Relaxed structures: Mo0.75W0.25Se2 on BiClTe

In the stack, the two sheets are strained by up to about 3% to share a cell.

The stack (Bi9Cl9Mo12Se32Te9W4), relaxed in r2SCAN+rVV10:
75
Lattice="12.9896 0 0 -6.4948 11.2493 0 0 0 24.3622" pbc="T T F"
Cl -0.002 2.501 7.043
Cl 4.333 2.502 7.042
Cl 8.658 2.501 7.044
Cl -2.165 6.249 7.043
Cl 6.495 6.247 7.044
Cl 2.164 6.251 7.043
Cl -4.33 9.997 7.043
Cl 0.001 9.997 7.043
Cl 4.328 9.998 7.044
Bi 0 0 8.618
Bi -2.161 3.749 8.617
Bi 2.163 3.749 8.619
Bi 6.492 3.748 8.617
Bi -4.329 7.503 8.617
Bi 0.002 7.5 8.62
Bi 4.327 7.502 8.619
Bi -2.166 11.248 8.619
Bi 2.165 11.245 8.619
Te 6.491 1.241 10.347
Te 4.32 5.001 10.347
Te 8.664 5.002 10.338
Te 2.163 1.248 10.355
Te 10.83 1.244 10.351
Te 0.005 5.001 10.354
Te 2.163 8.748 10.357
Te -2.161 8.753 10.354
Te 6.493 8.757 10.351
Se 0.307 2.047 14.012
Se 3.564 2.049 14.016
Se 6.809 2.053 14.031
Se 10.044 2.052 14.026
Se -1.323 4.857 14.02
Se 1.936 4.856 14.007
Se 5.192 4.856 14.031
Se 8.425 4.855 14.041
Se -2.942 7.662 14.02
Se 0.308 7.669 14.005
Se 3.562 7.666 14.011
Se 6.807 7.659 14.026
Se -4.56 10.478 14.011
Se -1.313 10.485 14.007
Se 1.934 10.488 14.011
Se 5.18 10.482 14.007
Mo 0.306 0.168 15.693
Mo 3.562 0.168 15.695
Mo 6.801 0.168 15.699
Mo 10.057 0.168 15.698
W -1.314 2.983 15.701
Mo 1.934 2.987 15.695
W 5.181 2.983 15.709
Mo 8.428 2.987 15.718
Mo -2.942 5.792 15.711
Mo 0.314 5.792 15.693
Mo 3.554 5.792 15.698
Mo 6.809 5.792 15.718
W -4.561 8.607 15.701
Mo -1.314 8.612 15.693
W 1.934 8.608 15.69
Mo 5.181 8.612 15.697
Se 0.311 2.044 17.379
Se 3.554 2.042 17.381
Se 6.803 2.041 17.391
Se 10.056 2.041 17.387
Se -1.31 4.858 17.384
Se 1.933 4.857 17.379
Se 5.176 4.859 17.39
Se 8.431 4.858 17.398
Se -2.935 7.674 17.384
Se 0.311 7.67 17.374
Se 3.555 7.672 17.378
Se 6.804 7.674 17.387
Se -4.562 10.485 17.379
Se -1.313 10.481 17.379
Se 1.934 10.481 17.378
Se 5.183 10.482 17.38
